Relaxed structures: Im-3m W(100) on Pm-3m SrTl(100)

8 cells of W(100) on 5 of SrTl(100), with [011] along [012]; the film is strained by +0.9% and +0.9% in the plane and −0.6% along its normal. The learned potential PET-MAD placed the film on the substrate, for up to three pairs of terminations. DFT then relaxed up to 6 Å on each side of the interface, with the rest of the substrate held and the rest of the film rigid, and the same atoms of each slab alone.

The interface (Sr15Tl15W64), relaxed in r2SCAN+rVV10:
94
Lattice="4.033 8.0661 0 -8.0661 4.033 0 0 0 35.84" pbc="T T F"
Sr -8.064 4.031 6.63
Sr -4.031 4.031 6.63
Sr 0.002 4.031 6.63
Sr -4.031 8.064 6.63
Sr 0.002 8.064 6.63
Tl -2.015 2.018 8.466
Tl -6.048 6.052 8.466
Tl -2.015 6.052 8.466
Tl 2.018 6.052 8.466
Tl -2.015 10.085 8.466
Sr 0 0 10.599
Sr -4.033 4.033 10.599
Sr 0 4.033 10.599
Sr -4.033 8.066 10.599
Sr 0 8.066 10.599
Tl -1.761 1.961 12.557
Tl 2.11 6.028 12.584
Tl -6.237 6.116 12.65
Tl -2.003 6.12 12.655
Tl -2.368 10.015 12.799
Sr -4.019 3.962 14.147
Sr 0.12 8.135 14.246
Sr -0.203 3.814 15.05
Sr -4.583 8.11 14.961
Sr -7.647 4.194 15.294
Tl -1.627 6.354 16.316
Tl -2.123 9.518 16.33
Tl -3.034 2.183 16.652
Tl 1.806 6.895 16.69
Tl -4.596 5.407 16.833
W -1.049 1.105 18.413
W -2.212 4.342 18.437
W 0.549 4.957 18.366
W -6.703 6.448 18.369
W -3.338 7.471 18.444
W -4.154 10.12 18.402
W -5.371 3.212 18.48
W -0.301 8.223 18.453
W -3.316 2.198 19.859
W -7.322 4.2 19.946
W -4.343 5.245 19.88
W -1.322 6.267 19.932
W 1.724 7.231 19.856
W -5.371 8.258 19.922
W -0.378 3.204 20.02
W -2.266 9.276 19.975
W -1.314 1.169 21.512
W -5.316 3.225 21.535
W -2.342 4.242 21.53
W 0.698 5.241 21.503
W -6.356 6.245 21.507
W -3.338 7.258 21.517
W -0.278 8.254 21.525
W -4.335 10.26 21.511
W -3.324 2.207 23.05
W -0.307 3.214 23.079
W -7.355 4.225 23.066
W -4.337 5.239 23.056
W -1.309 6.244 23.063
W 1.718 7.245 23.051
W -5.349 8.257 23.067
W -2.316 9.265 23.066
W -1.31 1.2 24.658
W -5.343 3.217 24.658
W -2.318 4.225 24.658
W 0.707 5.233 24.658
W -6.351 6.241 24.658
W -3.326 7.25 24.658
W -0.301 8.258 24.658
W -4.335 10.274 24.658
W -3.326 2.209 26.186
W -0.301 3.217 26.186
W -7.359 4.226 26.186
W -4.334 5.234 26.186
W -1.309 6.242 26.186
W 1.716 7.25 26.186
W -5.342 8.258 26.186
W -2.317 9.267 26.186
W -1.307 1.202 27.834
W -5.34 3.218 27.834
W -2.315 4.226 27.834
W 0.71 5.235 27.834
W -6.348 6.243 27.834
W -3.323 7.251 27.834
W -0.298 8.26 27.834
W -4.331 10.276 27.834
W -3.32 2.207 29.204
W -0.295 3.216 29.204
W -7.353 4.224 29.204
W -4.328 5.232 29.204
W -1.304 6.24 29.204
W 1.721 7.249 29.204
W -5.337 8.257 29.204
W -2.312 9.265 29.204

The strained slab of Im-3m W(100) alone (W64), relaxed in r2SCAN+rVV10:
64
Lattice="4.033 8.0661 0 -8.0661 4.033 0 0 0 24" pbc="T T F"
W -1.042 1.069 6.619
W -5.08 3.088 6.621
W -2.583 4.361 6.621
W 0.974 5.102 6.618
W -6.621 6.38 6.618
W -3.064 7.121 6.621
W -0.566 8.394 6.621
W -4.604 10.413 6.618
W -3.287 2.192 8.097
W -0.343 3.24 8.1
W -7.32 4.208 8.099
W -4.376 5.257 8.097
W -1.271 6.225 8.097
W 1.674 7.273 8.1
W -5.303 8.241 8.099
W -2.359 9.29 8.097
W -1.296 1.196 9.686
W -5.33 3.213 9.686
W -2.333 4.236 9.686
W 0.721 5.229 9.686
W -6.367 6.253 9.686
W -3.313 7.246 9.686
W -0.317 8.269 9.686
W -4.35 10.286 9.686
W -3.325 2.211 11.231
W -0.304 3.221 11.232
W -7.358 4.227 11.232
W -4.337 5.238 11.231
W -1.309 6.244 11.231
W 1.712 7.254 11.232
W -5.341 8.26 11.232
W -2.321 9.271 11.231
W -1.31 1.204 12.829
W -5.343 3.22 12.829
W -2.319 4.229 12.829
W 0.706 5.237 12.829
W -6.352 6.245 12.829
W -3.327 7.253 12.829
W -0.302 8.262 12.829
W -4.335 10.278 12.829
W -3.326 2.213 14.358
W -0.302 3.221 14.358
W -7.359 4.229 14.358
W -4.335 5.237 14.358
W -1.31 6.246 14.358
W 1.715 7.254 14.358
W -5.343 8.262 14.358
W -2.318 9.27 14.358
W -1.307 1.205 16.005
W -5.34 3.222 16.005
W -2.316 4.23 16.005
W 0.709 5.238 16.005
W -6.349 6.247 16.005
W -3.324 7.255 16.005
W -0.299 8.263 16.005
W -4.332 10.28 16.005
W -3.321 2.211 17.375
W -0.296 3.219 17.375
W -7.354 4.228 17.375
W -4.329 5.236 17.375
W -1.304 6.244 17.375
W 1.721 7.252 17.375
W -5.337 8.261 17.375
W -2.312 9.269 17.375

The interface (Sr15Tl15W64), relaxed in r2SCAN+rVV10:
94
Lattice="4.033 8.0661 0 -8.0661 4.033 0 0 0 38.4" pbc="T T F"
Tl -2.008 2.014 7.473
Tl -6.041 6.046 7.473
Tl -2.008 6.046 7.473
Tl 2.025 6.047 7.473
Tl -2.008 10.08 7.473
Sr -8.06 4.034 9.431
Sr -4.027 4.034 9.431
Sr 0.006 4.034 9.431
Sr -4.027 8.067 9.431
Sr 0.006 8.067 9.431
Tl -2.012 2.018 11.385
Tl -6.045 6.051 11.385
Tl -2.012 6.051 11.385
Tl 2.021 6.051 11.385
Tl -2.012 10.084 11.385
Sr 0.003 8.067 13.319
Sr 0.004 0.024 13.384
Sr -4.051 4.032 13.385
Sr 0.025 4.036 13.386
Sr -4.029 8.045 13.384
Tl -1.985 2.045 15.31
Tl -2.045 6.023 15.311
Tl 2.054 6.024 15.308
Tl -2.046 10.112 15.311
Tl -6.045 6.051 15.468
Sr 0.003 8.065 17.069
Sr -0.037 3.911 17.474
Sr -7.939 4 17.478
Sr -3.994 4.156 17.477
Sr -4.157 8.106 17.478
W -1.481 1.23 20.099
W 1.217 5.513 20.099
W -6.053 6.052 20.102
W -2.562 6.836 20.099
W -0.005 8.069 20.144
W -1.233 10.625 20.099
W -2.019 4.033 20.164
W -4.039 10.086 20.165
W 0.035 3.032 21.517
W -7.068 4.075 21.516
W -4.077 5.038 21.516
W -5.042 8.029 21.516
W -3.119 2.081 21.703
W -0.925 5.989 21.704
W 2.073 7.149 21.703
W -2.086 8.987 21.702
W -0.994 1.06 23.199
W -5.096 3.046 23.199
W -2.022 4.035 23.246
W 1.052 5.024 23.199
W -6.055 6.051 23.196
W -3.05 7.01 23.199
W -4.039 10.085 23.246
W -0.006 8.068 23.261
W 0.004 3.025 24.739
W -7.062 4.044 24.739
W -4.048 5.045 24.739
W -5.048 8.059 24.739
W -3.038 2.031 24.776
W -1.005 6.039 24.777
W 2.024 7.068 24.776
W -2.034 9.068 24.776
W -1.014 1.01 26.354
W -5.047 3.027 26.354
W -2.022 4.035 26.354
W 1.003 5.043 26.354
W -6.055 6.051 26.354
W -3.03 7.06 26.354
W -0.005 8.068 26.354
W -4.038 10.085 26.354
W -3.03 2.019 27.883
W -0.005 3.027 27.883
W -7.063 4.035 27.883
W -4.038 5.044 27.883
W -1.013 6.052 27.883
W 2.012 7.06 27.883
W -5.046 8.069 27.883
W -2.021 9.077 27.883
W -1.01 1.012 29.53
W -5.044 3.028 29.53
W -2.019 4.037 29.53
W 1.006 5.045 29.53
W -6.052 6.053 29.53
W -3.027 7.061 29.53
W -0.002 8.07 29.53
W -4.035 10.086 29.53
W -3.024 2.018 30.9
W 0.001 3.026 30.9
W -7.057 4.034 30.9
W -4.032 5.042 30.9
W -1.008 6.051 30.9
W 2.017 7.059 30.9
W -5.04 8.067 30.9
W -2.016 9.075 30.9
